Relaxed surfaces of Ba2RuN4 (Pnma)

Miller indices refer to the conventional cell with roughly a = 7.8 Å, b = 6.0 Å, c = 10.5 Å. A slab's termination, or an adsorbate's site, needn't be the most stable one. Unless it was free, the lattice is the bulk crystal's, which may come from another functional.

A (001) slab (8 Ba, 16 N and 4 Ru atoms), relaxed in r2SCAN+rVV10 with the first 14 atoms held:
28
Lattice="5.8827 0 0 0 7.9546 0 0 0 25.1196" pbc="T T F"
Ru 1.471 5.834 10.684
Ba 1.471 1.286 10.848
N 4.412 1.726 10.855
N 1.471 4.079 10.911
N 0.024 6.549 11.395
N 2.918 6.549 11.395
Ba 4.412 4.178 11.911
Ba 4.412 0.2 13.209
N 0.024 2.571 13.725
N 2.918 2.571 13.725
N 1.471 0.102 14.209
Ba 1.471 5.264 14.271
N 4.412 5.703 14.264
Ru 1.471 1.857 14.436
Ba 1.471 3.677 8.064
N 2.956 1.495 8.456
N 5.868 1.495 8.456
N 4.412 3.973 8.931
N 1.471 6.159 8.948
Ru 4.412 2.198 9.133
Ba 4.412 6.822 9.073
Ba 4.412 2.845 16.046
Ru 4.412 6.175 15.987
N 1.471 2.181 16.172
N 4.412 7.95 16.188
N 2.956 5.472 16.663
N 5.868 5.472 16.663
Ba 1.471 7.654 17.056

A (110) slab (24 Ba, 48 N and 12 Ru atoms), relaxed in r2SCAN+rVV10:
84
Lattice="9.8935 0 0 0 10.6171 0 0 0 29.833" pbc="T T F"
Ru 9.176 6.388 8.047
N 3.286 4.456 8.16
N 7.541 6.768 8.46
Ba 9.862 9.599 8.511
N 4.287 4.74 8.575
N 2.874 9.11 8.774
Ba 5.582 8.729 8.984
N 5.881 1.091 9.203
N 8.801 1.491 9.224
Ba 0.758 3.372 9.224
N 0.596 6.317 9.182
Ba 6.893 4.429 9.812
Ru 7.372 0.823 10.053
N 2.143 1.009 10.091
N 7.696 9.675 10.198
Ru 2.609 9.927 10.299
Ba 2.774 6.558 10.721
N 5.95 6.892 11.024
N 1.21 9.121 11.086
Ba 8.771 7.33 11.346
N 4.073 9.768 11.29
N 9.087 4.298 11.412
Ba 4.282 1.996 11.461
N 2.067 3.955 11.523
N 7.193 1.49 11.685
Ba 0.146 0.913 12.175
N 5.45 4.373 12.283
Ru 0.638 4.533 12.422
Ru 5.704 6.111 12.597
N 0.9 6.261 12.76
Ba 6.261 9.722 12.977
N 4.257 6.752 13.388
N 9.22 9.118 13.441
N 7.133 6.334 13.636
Ba 2.129 8.65 13.704
N 2.391 0.996 13.798
Ba 7.426 3.323 13.836
N 5.241 1.544 14.013
N 0.428 3.724 13.971
Ba 3.368 4.366 14.507
Ru 3.842 0.797 14.793
N 8.577 0.925 14.813
N 4.214 9.692 15.02
Ru 8.95 9.82 15.04
Ba 9.423 6.251 15.326
N 7.55 9.073 15.82
N 2.47 6.893 15.862
Ba 5.366 7.294 15.997
N 0.507 9.621 16.035
Ba 0.769 1.967 16.129
N 5.658 4.283 16.197
N 3.571 1.499 16.392
N 8.534 3.865 16.445
Ba 6.53 0.895 16.856
N 1.998 4.356 17.073
Ru 7.087 4.506 17.236
Ru 2.26 6.084 17.411
N 7.341 6.244 17.55
Ba 2.752 9.704 17.657
N 5.598 9.127 18.148
N 0.831 6.662 18.31
N 3.705 6.319 18.421
Ba 8.51 8.621 18.372
N 8.719 0.849 18.543
Ba 4.02 3.287 18.487
N 1.688 1.496 18.747
N 6.841 3.725 18.809
Ba 0.124 4.059 19.112
Ru 0.289 0.69 19.534
N 5.095 0.942 19.635
N 0.755 9.608 19.742
Ru 5.42 9.794 19.78
Ba 5.899 6.188 20.021
Ba 2.14 7.245 20.609
N 3.99 9.126 20.609
N 6.911 9.526 20.63
N 2.302 4.3 20.651
Ba 7.21 1.888 20.849
N 0.024 1.507 21.059
Ba 2.93 1.018 21.322
N 8.504 5.878 21.258
N 5.251 3.849 21.373
N 9.506 6.162 21.673
Ru 3.615 4.229 21.786

A (101) slab (16 Ba, 32 N and 8 Ru atoms), relaxed in r2SCAN+rVV10:
56
Lattice="5.8827 0 0 0 13.2664 0 0 0 28.0676" pbc="T T F"
N 2.944 10.602 8.059
N 5.88 10.602 8.059
Ba 1.471 3.405 8.264
N 4.412 3.851 8.502
Ru 4.412 10.395 8.967
Ba 1.471 8.702 9.217
Ba 1.471 12.432 9.392
N 0.007 1.659 9.633
N 2.934 1.659 9.633
N 4.412 8.696 9.618
Ru 4.412 2.608 9.773
Ba 4.412 6.033 10.04
N 1.471 5.299 10.231
N 4.412 11.528 10.344
N 4.412 3.431 11.35
N 1.471 10.079 11.585
Ba 1.471 2.459 11.901
Ru 1.471 5.988 11.899
N 1.471 12.979 12.008
N 0.027 6.956 12.155
N 2.915 6.956 12.155
Ba 4.412 9.429 12.204
Ba 4.412 13.25 12.396
Ru 1.471 11.388 12.78
N 1.471 4.745 13.144
Ba 4.412 4.982 13.644
N 0.031 11.274 13.795
N 2.91 11.274 13.795
N 2.973 1.992 14.273
N 5.851 1.992 14.273
Ba 1.471 8.284 14.423
N 4.412 8.521 14.923
Ru 4.412 1.879 15.288
Ba 1.471 0.016 15.672
Ba 1.471 3.837 15.864
N 2.968 6.31 15.912
N 5.856 6.31 15.912
N 4.412 0.287 16.06
Ru 4.412 7.278 16.169
Ba 4.412 10.808 16.167
N 4.412 3.187 16.482
N 1.471 9.835 16.717
N 1.471 1.738 17.723
N 4.412 7.967 17.837
Ba 1.471 7.233 18.028
Ru 1.471 10.658 18.294
N 1.471 4.57 18.45
N 2.949 11.608 18.435
N 5.875 11.608 18.435
Ba 4.412 0.834 18.676
Ba 4.412 4.564 18.85
Ru 1.471 2.871 19.1
N 1.471 9.415 19.565
Ba 4.412 9.862 19.804
N 0.002 2.664 20.009
N 2.939 2.664 20.009

A (102) slab (24 Ba, 48 N and 12 Ru atoms), relaxed in r2SCAN+rVV10:
84
Lattice="5.8827 0 0 0 19.1266 0 0 0 29.1866" pbc="T T F"
Ba 1.471 1.189 8.045
N 4.412 1.676 8.074
N 1.471 11.204 8.068
Ba 4.412 4.199 8.829
Ba 4.412 12.194 8.774
N 1.471 3.554 9.317
N 1.471 8.553 9.316
Ru 1.471 10.302 9.549
Ru 4.412 0.969 9.713
N 0.002 0.031 9.928
N 2.94 0.031 9.928
Ba 4.412 8.355 9.866
N 2.969 14.477 9.857
N 5.855 14.477 9.857
N 0.004 5.853 10.374
N 2.937 5.853 10.374
Ru 1.471 4.889 10.524
N 2.942 10.737 10.49
N 5.882 10.737 10.49
Ba 1.471 16.698 10.564
Ru 4.412 14.726 10.826
N 4.412 2.328 10.865
N 4.412 16.298 11.64
Ba 1.471 13.001 11.675
Ba 1.471 1.626 11.763
N 4.412 13.437 12.057
N 1.471 4.233 12.159
Ba 1.471 7.923 12.244
Ba 4.412 4.633 12.535
N 4.412 8.306 12.495
N 1.471 18.173 12.788
Ba 4.412 10.917 13.028
Ba 4.412 18.568 13.086
N 1.471 15.32 13.372
N 1.471 10.246 13.827
N 2.97 1.944 14.131
N 5.854 1.944 14.131
Ru 4.412 7.605 14.138
Ru 1.471 16.941 14.063
Ba 4.412 14.889 14.21
N 2.971 6.604 14.28
N 5.852 6.604 14.28
N 0.03 12.522 14.907
N 2.911 12.522 14.907
Ba 1.471 4.237 14.977
Ru 1.471 11.521 15.048
Ru 4.412 2.185 15.124
N 0.029 17.182 15.056
N 2.913 17.182 15.056
N 4.412 8.881 15.359
N 4.412 3.806 15.814
Ba 1.471 0.558 16.101
Ba 1.471 8.209 16.159
N 4.412 0.954 16.399
N 1.471 10.82 16.692
Ba 1.471 14.494 16.652
Ba 4.412 11.204 16.943
N 4.412 14.894 17.027
N 1.471 5.689 17.13
Ba 4.412 17.501 17.424
N 1.471 2.828 17.547
Ba 4.412 6.126 17.511
N 1.471 16.798 18.322
Ru 1.471 4.4 18.361
Ba 4.412 2.428 18.622
N 0.001 8.389 18.696
N 2.941 8.389 18.696
Ru 4.412 14.237 18.663
N 2.946 13.274 18.813
N 5.878 13.274 18.813
N 0.027 4.649 19.33
N 2.914 4.649 19.33
Ba 1.471 10.771 19.321
N 2.943 19.096 19.259
N 5.881 19.096 19.259
Ru 1.471 18.157 19.474
Ru 4.412 8.824 19.637
N 4.412 10.574 19.871
N 4.412 15.572 19.869
Ba 1.471 6.933 20.412
Ba 1.471 14.928 20.357
N 4.412 7.922 21.119
N 1.471 17.45 21.113
Ba 4.412 17.938 21.142
